Relaxed structures from a DFT study of these cases:
- MoO2Cl2 adsorbed on a full inhibitor layer of ethanol (bound by EtOH + OH* → C2H5O* + H2O; 3.4 per nm²) on amorphous WO3 with 4.1 OH per nm² (a model of tungsten's native oxide)
- the reaction O-H* + MoO2Cl2 → O-MoO2Cl* + HCl at a full inhibitor layer of ethanol (bound by EtOH + OH* → C2H5O* + H2O; 3.4 per nm²) on amorphous WO3 with 4.1 OH per nm² (a model of tungsten's native oxide)
- the reaction [C2H5O]* + MoO2Cl2 → Cl* + [C2H5O]MoO2Cl at a full inhibitor layer of ethanol (bound by EtOH + OH* → C2H5O* + H2O; 3.4 per nm²) on amorphous WO3 with 4.1 OH per nm² (a model of tungsten's native oxide)
- MoO2Cl2 adsorbed on a full inhibitor layer of ethanol (bound by EtOH + OH* → C2H5O* + H2O; 3.4 per nm²), less one molecule per cell, on amorphous WO3 with 4.1 OH per nm² (a model of tungsten's native oxide)
- the reaction O-H* + MoO2Cl2 → O-MoO2Cl* + HCl at a full inhibitor layer of ethanol (bound by EtOH + OH* → C2H5O* + H2O; 3.4 per nm²), less one molecule per cell, on amorphous WO3 with 4.1 OH per nm² (a model of tungsten's native oxide)
- the reaction [C2H5O]* + MoO2Cl2 → Cl* + [C2H5O]MoO2Cl at a full inhibitor layer of ethanol (bound by EtOH + OH* → C2H5O* + H2O; 3.4 per nm²), less one molecule per cell, on amorphous WO3 with 4.1 OH per nm² (a model of tungsten's native oxide)

They can include metastable forms and reference structures, such as a clean host or a free molecule. Learned potentials proposed many of the starting structures, and made any amorphous part.

A slab (C10Cl2H26MoO77W24), relaxed in r2SCAN+rVV10 with the first 41 atoms held:
140
Lattice="13 0 0 -6.5 11.2583 0 0 0 27.5" pbc="T T F"
O 9.265 6.312 6
O 4.03 7.802 6.834
O 5.083 1.396 6.901
O 6.802 7.093 6.995
W 8.525 6.497 7.505
O 9.619 2.319 7.848
W 5.19 7.299 7.954
O -4.59 11.031 8.09
O 8.461 4.839 8.161
O -3.351 7.589 8.39
W 5.209 1.922 8.495
O -0.436 8.037 8.541
O 4.078 3.421 8.591
O 6.772 2.964 8.651
O 0 2.267 8.779
O 4.562 5.848 8.786
O 1.914 5.646 9.039
W 8.707 3.062 9.056
O 5.324 8.605 9.173
O 6.236 0.538 9.312
O -2.498 9.727 9.434
O 3.776 1.086 9.534
O 7.17 6.813 9.628
W -1.751 8.041 9.59
W 3.143 4.679 9.686
W -3.952 10.958 9.659
O -5.116 9.355 10.006
O -2.032 6.262 10.066
O 8.383 1.628 10.191
O 9.856 3.882 10.182
O 2.038 3.284 10.321
W 0.402 2.379 10.407
O 1.269 0.734 10.642
W 6.707 8.163 10.662
O -0.513 4.042 10.75
W 7.045 0.512 11.014
O 11.819 1.503 11.228
O 2.555 7.682 11.188
O 1.342 10.29 11.179
O 3.686 5.254 11.291
O -0.996 8.367 11.286
O 5.691 9.826 11.303
W -1.934 4.939 11.445
O 5.274 7.291 11.629
O 5.356 0.159 11.723
O -3.51 10.375 11.773
O 9.234 5.744 11.967
O 7.749 7.9 12.201
W 5.124 11.226 12.207
W 3.581 7.033 12.363
O 7.208 1.644 12.532
O -1.006 6.099 12.466
O 3.209 1.674 12.605
O 3.471 10.957 12.672
O 10.586 3.752 12.782
W 3.885 0.148 12.919
O 0.612 2.809 12.859
W -0.704 8.13 13.188
W 8.749 6.772 13.333
O 1.033 8.668 13.253
O -2.725 7.675 13.426
O 2.291 6.033 13.462
O 3.612 8.416 13.579
O -1.358 9.662 13.666
O 6.109 11.205 13.669
O 7.177 5.886 13.935
O 4.578 5.778 13.991
O 5.242 0.9 14.234
W 6.777 1.827 14.394
O 6.108 3.456 14.41
W 2.337 9.719 14.381
O 1.414 11.238 14.352
O 8.612 2.794 14.46
W 0.687 3.223 14.54
O -3.739 10.847 14.495
O 9.579 5.413 14.568
O 10.91 1.75 14.715
O 2.572 3.475 14.715
W 10.127 3.669 14.698
O -0.935 4.05 14.783
O -0.538 7.31 14.902
O 8.203 8.172 14.889
W 3.041 5.286 15.044
O 3.935 10.413 15.303
W 6.057 5.431 15.353
H 0.449 5.772 15.399
O 0.401 1.748 15.484
W 11.722 0.423 15.635
O 1.076 5.03 15.558
W -4.651 9.776 15.614
O 1.718 8.994 15.783
H -2.236 6.99 16.008
H -1.661 8.671 15.966
O 4.434 4.616 16.102
C -1.348 7.628 16.052
O 6.711 10.388 16.06
O 7.034 1.592 16.214
O 2.943 6.688 16.227
O 5.925 6.932 16.152
O 10.207 3.644 16.561
O 7.217 4.658 16.575
H 8.901 0.978 16.77
H 1.104 11.033 16.947
C 7.864 0.825 17.082
O -3.739 9.569 17.084
O 11.402 0.833 17.258
H -0.893 3.343 17.259
C -0.575 7.431 17.333
H 9.349 6.036 17.393
H -0.165 6.422 17.407
H 0.241 8.147 17.4
Cl 2.663 1.214 17.504
C -1.791 3.899 17.543
H -1.558 4.966 17.504
H 4.473 8.446 17.495
C 3.101 6.803 17.646
H 7.954 7.117 17.568
H 2.803 8.936 17.844
O -1.21 10.464 17.774
C 7.528 5.031 17.922
H 3.836 6.042 17.934
C 8.443 6.23 17.968
C 3.566 8.185 18.039
H 2.14 6.553 18.106
H -1.252 7.586 18.177
H 7.996 4.159 18.375
H 6.585 5.228 18.443
C 7.675 1.24 18.519
Mo -2.596 10.887 18.624
H 8.012 2.261 18.683
H 6.634 1.156 18.826
H 10.477 2.435 18.931
C 10.758 3.487 18.922
H 8.723 6.44 19.002
H 3.79 8.18 19.108
H 8.274 0.582 19.153
H 9.925 4.095 19.272
H -1.411 3.624 19.616
O 4.469 0.651 19.832
Cl -3.319 9.176 19.964

A slab (C10Cl2H26MoO77W24), relaxed in r2SCAN+rVV10 with the first 41 atoms held:
140
Lattice="13 0 0 -6.5 11.2583 0 0 0 27.5" pbc="T T F"
O 9.265 6.312 6
O 4.03 7.802 6.834
O 5.083 1.396 6.901
O 6.802 7.093 6.995
W 8.525 6.497 7.505
O 9.619 2.319 7.848
W 5.19 7.299 7.954
O -4.59 11.031 8.09
O 8.461 4.839 8.161
O -3.351 7.589 8.39
W 5.209 1.922 8.495
O -0.436 8.037 8.541
O 4.078 3.421 8.591
O 6.772 2.964 8.651
O 0 2.267 8.779
O 4.562 5.848 8.786
O 1.914 5.646 9.039
W 8.707 3.062 9.056
O 5.324 8.605 9.173
O 6.236 0.538 9.312
O -2.498 9.727 9.434
O 3.776 1.086 9.534
O 7.17 6.813 9.628
W -1.751 8.041 9.59
W 3.143 4.679 9.686
W -3.952 10.958 9.659
O -5.116 9.355 10.006
O -2.032 6.262 10.066
O 8.383 1.628 10.191
O 9.856 3.882 10.182
O 2.038 3.284 10.321
W 0.402 2.379 10.407
O 1.269 0.734 10.642
W 6.707 8.163 10.662
O -0.513 4.042 10.75
W 7.045 0.512 11.014
O 11.819 1.503 11.228
O 2.555 7.682 11.188
O 1.342 10.29 11.179
O 3.686 5.254 11.291
O -0.996 8.367 11.286
O 5.694 9.826 11.306
W -1.933 4.939 11.447
O 5.272 7.294 11.632
O 5.358 0.162 11.725
O -3.509 10.377 11.768
O 9.236 5.737 11.967
O 7.746 7.897 12.2
W 5.124 11.227 12.207
W 3.579 7.035 12.366
O 7.208 1.656 12.521
O -1.004 6.1 12.469
O 3.205 1.674 12.608
O 3.472 10.957 12.674
O 10.599 3.755 12.787
W 3.881 0.148 12.919
O 0.605 2.801 12.877
W -0.71 8.13 13.189
W 8.75 6.769 13.33
O 1.03 8.668 13.265
O -2.728 7.681 13.409
O 2.289 6.031 13.465
O 3.601 8.417 13.585
O -1.36 9.666 13.662
O 6.107 11.215 13.67
O 7.182 5.872 13.927
O 4.577 5.785 13.995
O 5.245 0.902 14.227
O 1.416 11.25 14.346
W 6.775 1.835 14.378
O 8.612 2.81 14.445
O 6.096 3.461 14.374
W 2.329 9.726 14.386
O -3.742 10.842 14.488
W 0.688 3.216 14.558
O 9.59 5.422 14.572
O 10.91 1.756 14.725
O 2.571 3.478 14.718
W 10.129 3.676 14.703
O -0.932 4.048 14.802
O -0.564 7.327 14.914
O 8.206 8.141 14.887
W 3.039 5.291 15.048
W 6.059 5.421 15.342
O 3.932 10.416 15.302
H 0.445 5.763 15.434
O 0.411 1.741 15.51
W 11.717 0.425 15.64
O 1.079 5.027 15.579
W -4.666 9.759 15.591
O 1.708 9.026 15.801
H -2.273 7.087 16.027
H -1.635 8.742 15.961
O 6.706 10.38 16.044
O 4.431 4.616 16.1
C -1.36 7.688 16.06
O 7.023 1.627 16.195
O 2.946 6.702 16.222
O 5.948 6.917 16.153
O 10.192 3.64 16.565
O 7.203 4.614 16.558
H 8.626 0.461 16.717
O -3.783 9.588 17.076
C 7.8 0.994 17.195
O 11.396 0.821 17.266
H -0.921 3.304 17.281
C -0.596 7.475 17.345
H 0.278 8.123 17.38
H -0.018 10.562 17.353
Cl 3.21 1.21 17.508
H -1.567 4.932 17.541
H 9.336 5.941 17.473
H -0.263 6.441 17.452
H 4.525 8.431 17.486
C -1.814 3.867 17.562
C 3.109 6.823 17.64
H 7.934 7.017 17.618
H 8.229 1.786 17.816
H 2.865 8.964 17.818
C 7.496 4.929 17.924
H 3.827 6.048 17.932
C 6.931 0.058 18.001
C 8.413 6.126 18.022
C 3.607 8.196 18.024
H 2.143 6.598 18.102
H -1.249 7.72 18.185
H 7.949 4.034 18.352
H 6.547 5.115 18.438
H 6.135 0.607 18.503
H 1.034 10.808 18.757
H 10.413 2.396 18.921
C 10.712 3.443 18.93
H 8.657 6.323 19.069
H 3.824 8.194 19.095
Mo -3.61 10.834 19.096
H 9.889 4.063 19.282
Cl -5.576 9.711 19.42
O -2.25 9.88 19.352
H -1.461 3.551 19.635
O 2.842 0.574 20.444

A slab (C10Cl2H26MoO77W24), relaxed in r2SCAN+rVV10 with the first 41 atoms held:
140
Lattice="13 0 0 -6.5 11.2583 0 0 0 27.5" pbc="T T F"
O 9.265 6.312 6
O 4.03 7.802 6.834
O 5.083 1.396 6.901
O 6.802 7.093 6.995
W 8.525 6.497 7.505
O 9.619 2.319 7.848
W 5.19 7.299 7.954
O -4.59 11.031 8.09
O 8.461 4.839 8.161
O -3.351 7.589 8.39
W 5.209 1.922 8.495
O -0.436 8.037 8.541
O 4.078 3.421 8.591
O 6.772 2.964 8.651
O 0 2.267 8.779
O 4.562 5.848 8.786
O 1.914 5.646 9.039
W 8.707 3.062 9.056
O 5.324 8.605 9.173
O 6.236 0.538 9.312
O -2.498 9.727 9.434
O 3.776 1.086 9.534
O 7.17 6.813 9.628
W -1.751 8.041 9.59
W 3.143 4.679 9.686
W -3.952 10.958 9.659
O -5.116 9.355 10.006
O -2.032 6.262 10.066
O 8.383 1.628 10.191
O 9.856 3.882 10.182
O 2.038 3.284 10.321
W 0.402 2.379 10.407
O 1.269 0.734 10.642
W 6.707 8.163 10.662
O -0.513 4.042 10.75
W 7.045 0.512 11.014
O 11.819 1.503 11.228
O 2.555 7.682 11.188
O 1.342 10.29 11.179
O 3.686 5.254 11.291
O -0.996 8.367 11.286
O 5.692 9.827 11.306
W -1.933 4.939 11.445
O 5.274 7.292 11.63
O 5.359 0.157 11.722
O -3.507 10.38 11.766
O 9.234 5.742 11.968
O 7.748 7.902 12.203
W 5.124 11.228 12.209
W 3.581 7.036 12.364
O 7.209 1.645 12.524
O -1.006 6.099 12.467
O 3.215 1.683 12.595
O 3.472 10.96 12.678
O 10.587 3.753 12.784
W 3.884 0.155 12.914
O 0.61 2.793 12.859
W -0.708 8.135 13.188
W 8.751 6.774 13.332
O 1.029 8.677 13.259
O -2.725 7.679 13.417
O 2.291 6.035 13.464
O 3.605 8.42 13.579
O -1.365 9.666 13.669
O 6.107 11.208 13.673
O 7.178 5.888 13.934
O 4.578 5.789 13.995
O 5.254 0.905 14.216
W 6.782 1.847 14.384
O 6.108 3.47 14.379
W 2.333 9.727 14.385
O 1.415 11.248 14.365
O 8.609 2.802 14.464
W 0.691 3.214 14.54
O -3.76 10.856 14.47
O 9.584 5.417 14.568
O 10.913 1.755 14.718
O 2.575 3.476 14.705
W 10.131 3.673 14.701
O -0.93 4.045 14.783
O -0.548 7.318 14.904
O 8.215 8.154 14.899
W 3.04 5.288 15.043
O 3.933 10.415 15.309
W 6.058 5.436 15.351
H 0.447 5.76 15.407
O 0.413 1.745 15.499
W 11.716 0.427 15.643
O 1.078 5.022 15.56
W -4.659 9.777 15.593
O 1.717 9.003 15.79
H -2.241 7.007 16.022
H -1.658 8.683 15.979
O 4.435 4.614 16.095
C -1.347 7.637 16.06
O 6.712 10.394 16.061
O 6.956 1.597 16.211
O 2.94 6.685 16.231
O 5.934 6.932 16.16
O 10.208 3.651 16.561
O 7.208 4.631 16.556
H 8.179 0.14 16.97
H -0.055 11.036 16.984
O -3.739 9.632 17.059
C 7.188 0.565 17.157
O 11.393 0.835 17.264
Cl 3.348 1.274 17.298
H -0.901 3.339 17.274
C -0.567 7.427 17.335
H -0.166 6.414 17.4
H 0.26 8.132 17.398
H -1.574 4.954 17.549
H 9.316 6.003 17.469
H 4.479 8.439 17.5
C -1.803 3.886 17.561
C 3.106 6.796 17.65
H 7.883 7.028 17.676
C 7.521 4.914 17.924
H 3.843 6.035 17.931
H 2.81 8.928 17.854
C 8.398 6.14 18.041
C 3.573 8.177 18.044
H 2.148 6.544 18.114
H -1.231 7.593 18.185
H 8.015 4.023 18.308
H 6.577 5.047 18.462
C 7.097 1.121 18.558
H 6.142 1.627 18.714
H 7.905 1.83 18.741
H 10.432 2.394 18.9
C 10.728 3.441 18.924
O -1.733 10.005 18.924
Mo -3.135 10.933 18.948
H 8.658 6.309 19.088
H 3.8 8.169 19.113
H 7.177 0.307 19.279
H 9.904 4.053 19.287
H -1.443 3.542 19.628
Cl -4.965 9.798 19.716
O 3.592 0.705 20.255

A slab (C10H26O75W24), relaxed in r2SCAN+rVV10 with the first 41 atoms held:
135
Lattice="13 0 0 -6.5 11.2583 0 0 0 27.5" pbc="T T F"
O 9.265 6.312 6
O 4.03 7.802 6.834
O 5.083 1.396 6.901
O 6.802 7.093 6.995
W 8.525 6.497 7.505
O 9.619 2.319 7.848
W 5.19 7.299 7.954
O -4.59 11.031 8.09
O 8.461 4.839 8.161
O -3.351 7.589 8.39
W 5.209 1.922 8.495
O -0.436 8.037 8.541
O 4.078 3.421 8.591
O 6.772 2.964 8.651
O 0 2.267 8.779
O 4.562 5.848 8.786
O 1.914 5.646 9.039
W 8.707 3.062 9.056
O 5.324 8.605 9.173
O 6.236 0.538 9.312
O -2.498 9.727 9.434
O 3.776 1.086 9.534
O 7.17 6.813 9.628
W -1.751 8.041 9.59
W 3.143 4.679 9.686
W -3.952 10.958 9.659
O -5.116 9.355 10.006
O -2.032 6.262 10.066
O 8.383 1.628 10.191
O 9.856 3.882 10.182
O 2.038 3.284 10.321
W 0.402 2.379 10.407
O 1.269 0.734 10.642
W 6.707 8.163 10.662
O -0.513 4.042 10.75
W 7.045 0.512 11.014
O 11.819 1.503 11.228
O 2.555 7.682 11.188
O 1.342 10.29 11.179
O 3.686 5.254 11.291
O -0.996 8.367 11.286
O 5.691 9.828 11.311
W -1.933 4.943 11.447
O 5.275 7.293 11.632
O 5.363 0.161 11.731
O -3.504 10.381 11.773
O 9.249 5.747 11.974
O 7.756 7.897 12.193
W 5.125 11.23 12.214
W 3.582 7.039 12.364
O 7.223 1.648 12.521
O -0.995 6.098 12.461
O 3.211 1.68 12.605
O 3.473 10.961 12.692
O 10.601 3.75 12.787
W 3.878 0.153 12.928
O 0.605 2.793 12.871
W -0.698 8.136 13.185
W 8.759 6.785 13.34
O 1.037 8.681 13.265
O -2.706 7.675 13.414
O 2.294 6.034 13.466
O 3.606 8.421 13.58
O -1.353 9.665 13.675
O 6.114 11.216 13.671
O 7.181 5.883 13.917
O 4.581 5.792 13.992
O 5.263 0.914 14.215
O 6.105 3.479 14.34
W 6.786 1.858 14.37
O 8.62 2.799 14.444
W 2.342 9.737 14.391
O 1.413 11.252 14.38
O -3.722 10.874 14.504
W 0.69 3.217 14.551
O 9.584 5.412 14.567
O 10.931 1.757 14.726
O 2.577 3.478 14.707
W 10.137 3.668 14.695
O -0.925 4.055 14.799
O -0.534 7.296 14.895
O 8.223 8.141 14.874
W 3.044 5.287 15.041
W 6.065 5.434 15.328
O 3.94 10.417 15.313
H 0.459 5.768 15.401
O 0.424 1.751 15.52
O 1.085 5.027 15.569
W -4.655 9.767 15.597
W 11.729 0.422 15.656
O 1.73 9.011 15.798
H -2.216 6.863 15.994
C -1.37 7.555 16.037
H -1.759 8.573 15.955
O 4.441 4.612 16.089
O 6.705 10.4 16.071
O 6.976 1.666 16.204
O 2.951 6.691 16.227
O 5.953 6.922 16.156
H -0.464 10.423 16.449
O 7.206 4.599 16.523
O 10.195 3.646 16.561
H 8.223 0.239 16.982
O -3.762 9.592 17.04
C 7.278 0.735 17.224
O 11.383 0.835 17.273
H -0.919 3.325 17.283
C -0.584 7.403 17.317
H 0.249 8.102 17.334
H -0.188 6.393 17.431
C -0.352 11 17.368
H 9.266 5.965 17.548
H 4.51 8.429 17.488
H 5.206 0.251 17.576
C -1.824 3.87 17.566
H -1.592 4.938 17.569
C 3.117 6.804 17.642
H 7.798 6.928 17.781
H 2.847 8.941 17.83
C 7.499 4.795 17.904
H 3.847 6.037 17.929
C 3.599 8.182 18.032
H 7.424 1.312 18.143
C 8.334 6.039 18.111
H 2.156 6.564 18.108
H 8.021 3.895 18.234
H -1.247 7.611 18.161
H -0.139 10.311 18.187
H 6.547 4.862 18.442
H 10.379 2.373 18.879
C 10.697 3.413 18.924
H 3.82 8.179 19.102
H 8.571 6.156 19.17
H 9.885 4.035 19.295
H -1.473 3.484 19.63

A slab (C10H26O75W24), relaxed in r2SCAN+rVV10 with the first 41 atoms held:
135
Lattice="13 0 0 -6.5 11.2583 0 0 0 27.5" pbc="T T F"
O 9.265 6.312 6
O 4.03 7.802 6.834
O 5.083 1.396 6.901
O 6.802 7.093 6.995
W 8.525 6.497 7.505
O 9.619 2.319 7.848
W 5.19 7.299 7.954
O -4.59 11.031 8.09
O 8.461 4.839 8.161
O -3.351 7.589 8.39
W 5.209 1.922 8.495
O -0.436 8.037 8.541
O 4.078 3.421 8.591
O 6.772 2.964 8.651
O 0 2.267 8.779
O 4.562 5.848 8.786
O 1.914 5.646 9.039
W 8.707 3.062 9.056
O 5.324 8.605 9.173
O 6.236 0.538 9.312
O -2.498 9.727 9.434
O 3.776 1.086 9.534
O 7.17 6.813 9.628
W -1.751 8.041 9.59
W 3.143 4.679 9.686
W -3.952 10.958 9.659
O -5.116 9.355 10.006
O -2.032 6.262 10.066
O 8.383 1.628 10.191
O 9.856 3.882 10.182
O 2.038 3.284 10.321
W 0.402 2.379 10.407
O 1.269 0.734 10.642
W 6.707 8.163 10.662
O -0.513 4.042 10.75
W 7.045 0.512 11.014
O 11.819 1.503 11.228
O 2.555 7.682 11.188
O 1.342 10.29 11.179
O 3.686 5.254 11.291
O -0.996 8.367 11.286
O 5.692 9.827 11.312
W -1.933 4.942 11.448
O 5.274 7.293 11.633
O 5.363 0.162 11.731
O -3.504 10.382 11.772
O 9.249 5.745 11.976
O 7.756 7.896 12.193
W 5.126 11.23 12.214
W 3.581 7.038 12.364
O 7.22 1.65 12.523
O -0.996 6.099 12.462
O 3.211 1.682 12.605
O 3.473 10.962 12.689
O 10.604 3.751 12.789
W 3.877 0.155 12.928
O 0.601 2.793 12.881
W -0.701 8.136 13.184
W 8.758 6.784 13.341
O 1.036 8.679 13.266
O -2.709 7.676 13.413
O 2.291 6.033 13.466
O 3.604 8.42 13.582
O -1.355 9.666 13.673
O 6.113 11.216 13.673
O 7.18 5.884 13.918
O 4.579 5.791 13.991
O 5.259 0.914 14.217
W 6.785 1.854 14.371
O 8.621 2.798 14.441
O 6.106 3.477 14.35
W 2.339 9.734 14.391
O 1.412 11.252 14.378
O -3.725 10.875 14.502
W 0.687 3.216 14.56
O 9.583 5.412 14.57
O 10.93 1.756 14.728
O 2.573 3.478 14.712
W 10.135 3.669 14.697
O -0.928 4.056 14.807
O -0.54 7.302 14.898
O 8.222 8.141 14.874
W 3.042 5.287 15.042
W 6.063 5.433 15.329
O 3.938 10.415 15.311
H 0.455 5.768 15.412
O 0.422 1.75 15.528
O 1.084 5.029 15.576
W -4.656 9.768 15.595
W 11.727 0.419 15.657
O 1.726 9.009 15.799
H -2.24 6.927 15.991
C -1.37 7.589 16.037
H -1.722 8.62 15.954
O 4.437 4.614 16.091
O 6.703 10.398 16.072
O 6.986 1.664 16.203
O 2.95 6.694 16.225
O 5.95 6.921 16.157
O 7.208 4.61 16.531
O 10.188 3.639 16.563
H -0.355 10.422 16.565
H 8.336 0.312 16.943
O -3.762 9.595 17.038
C 7.388 0.78 17.228
O 11.377 0.826 17.275
H -0.936 3.274 17.291
C -0.596 7.409 17.321
H 0.263 8.078 17.341
H -0.238 6.385 17.438
H 9.332 5.921 17.496
H 4.497 8.436 17.489
C -0.19 11.006 17.471
C -1.828 3.841 17.57
H -1.57 4.903 17.573
C 3.112 6.804 17.64
H 7.917 6.974 17.653
H 5.371 0.223 17.755
H 2.833 8.94 17.839
C 7.503 4.873 17.902
H 3.844 6.039 17.926
C 8.402 6.08 18.042
C 3.589 8.183 18.034
H 7.568 1.39 18.119
H 2.15 6.56 18.103
H -1.254 7.643 18.162
H 7.974 3.969 18.291
H 0.118 10.33 18.27
H 6.554 5.025 18.428
H 10.333 2.366 18.881
C 10.676 3.398 18.926
H 8.636 6.25 19.095
H 3.814 8.176 19.103
H 9.876 4.04 19.291
H -1.498 3.45 19.637

A slab (C10H26O75W24), relaxed in r2SCAN+rVV10 with the first 41 atoms held:
135
Lattice="13 0 0 -6.5 11.2583 0 0 0 27.5" pbc="T T F"
O 9.265 6.312 6
O 4.03 7.802 6.834
O 5.083 1.396 6.901
O 6.802 7.093 6.995
W 8.525 6.497 7.505
O 9.619 2.319 7.848
W 5.19 7.299 7.954
O -4.59 11.031 8.09
O 8.461 4.839 8.161
O -3.351 7.589 8.39
W 5.209 1.922 8.495
O -0.436 8.037 8.541
O 4.078 3.421 8.591
O 6.772 2.964 8.651
O 0 2.267 8.779
O 4.562 5.848 8.786
O 1.914 5.646 9.039
W 8.707 3.062 9.056
O 5.324 8.605 9.173
O 6.236 0.538 9.312
O -2.498 9.727 9.434
O 3.776 1.086 9.534
O 7.17 6.813 9.628
W -1.751 8.041 9.59
W 3.143 4.679 9.686
W -3.952 10.958 9.659
O -5.116 9.355 10.006
O -2.032 6.262 10.066
O 8.383 1.628 10.191
O 9.856 3.882 10.182
O 2.038 3.284 10.321
W 0.402 2.379 10.407
O 1.269 0.734 10.642
W 6.707 8.163 10.662
O -0.513 4.042 10.75
W 7.045 0.512 11.014
O 11.819 1.503 11.228
O 2.555 7.682 11.188
O 1.342 10.29 11.179
O 3.686 5.254 11.291
O -0.996 8.367 11.286
O 5.698 9.826 11.315
W -1.936 4.942 11.447
O 5.271 7.293 11.632
O 5.366 0.173 11.733
O -3.505 10.388 11.766
O 9.239 5.739 11.972
O 7.75 7.892 12.191
W 5.133 11.231 12.216
W 3.58 7.032 12.362
O 7.238 1.656 12.529
O -1.004 6.096 12.458
O 3.218 1.697 12.585
O 3.481 10.959 12.686
O 10.589 3.748 12.794
W 3.871 0.167 12.92
O 0.617 2.777 12.88
W -0.718 8.151 13.19
W 8.75 6.778 13.336
O 1.024 8.674 13.282
O -2.717 7.679 13.391
O 2.3 6.023 13.468
O 3.603 8.413 13.584
O -1.376 9.683 13.663
O 6.116 11.22 13.679
O 7.183 5.879 13.928
O 4.595 5.784 13.998
O 5.248 0.921 14.222
W 6.788 1.826 14.376
O 6.126 3.462 14.371
W 2.344 9.724 14.393
O 1.419 11.242 14.356
O 8.636 2.796 14.512
O -3.745 10.905 14.483
W 0.702 3.216 14.555
O 9.587 5.419 14.564
O 10.944 1.771 14.742
O 2.588 3.476 14.705
W 10.154 3.682 14.702
O -0.901 4.077 14.772
O -0.563 7.3 14.886
O 8.211 8.16 14.852
W 3.061 5.282 15.043
W 6.078 5.405 15.345
O 3.944 10.422 15.303
H 0.488 5.766 15.425
O 0.427 1.758 15.533
O 1.106 5.025 15.599
W -4.662 9.785 15.577
W 11.729 0.423 15.664
H -2.398 7.752 15.722
O 1.742 9.016 15.812
C -1.44 7.329 16.021
O 4.449 4.598 16.099
O 6.703 10.405 16.085
O 7.001 1.593 16.202
O 2.976 6.695 16.22
O 5.968 6.89 16.179
H -1.62 6.29 16.301
O 7.242 4.594 16.547
O 10.284 3.702 16.572
H 8.381 0.213 16.83
H -0.689 9.159 16.861
O -3.748 9.599 17.004
C 7.931 1.149 17.172
H 8.722 1.901 17.243
C -0.838 8.121 17.155
O 11.37 0.823 17.282
H -0.872 3.162 17.282
H 9.391 5.949 17.388
H -1.322 4.851 17.55
H 0.125 7.71 17.459
H 4.514 8.4 17.542
C -1.696 3.822 17.56
C 3.092 6.795 17.639
H 7.986 7.013 17.561
H 2.848 8.933 17.844
C 7.575 4.924 17.898
H 3.798 6.014 17.947
C 8.483 6.131 17.962
H -1.531 8.099 17.999
H 2.112 6.566 18.071
C 3.584 8.161 18.058
H 8.055 4.038 18.318
H 6.457 0.183 18.41
H 6.641 5.104 18.442
C 7.227 0.95 18.496
H 6.754 1.876 18.828
H 10.38 2.443 18.924
C 10.784 3.454 18.93
H 8.753 6.336 19
H 3.776 8.143 19.133
H 7.951 0.636 19.25
H 10.024 4.155 19.271
H -1.386 3.481 19.64
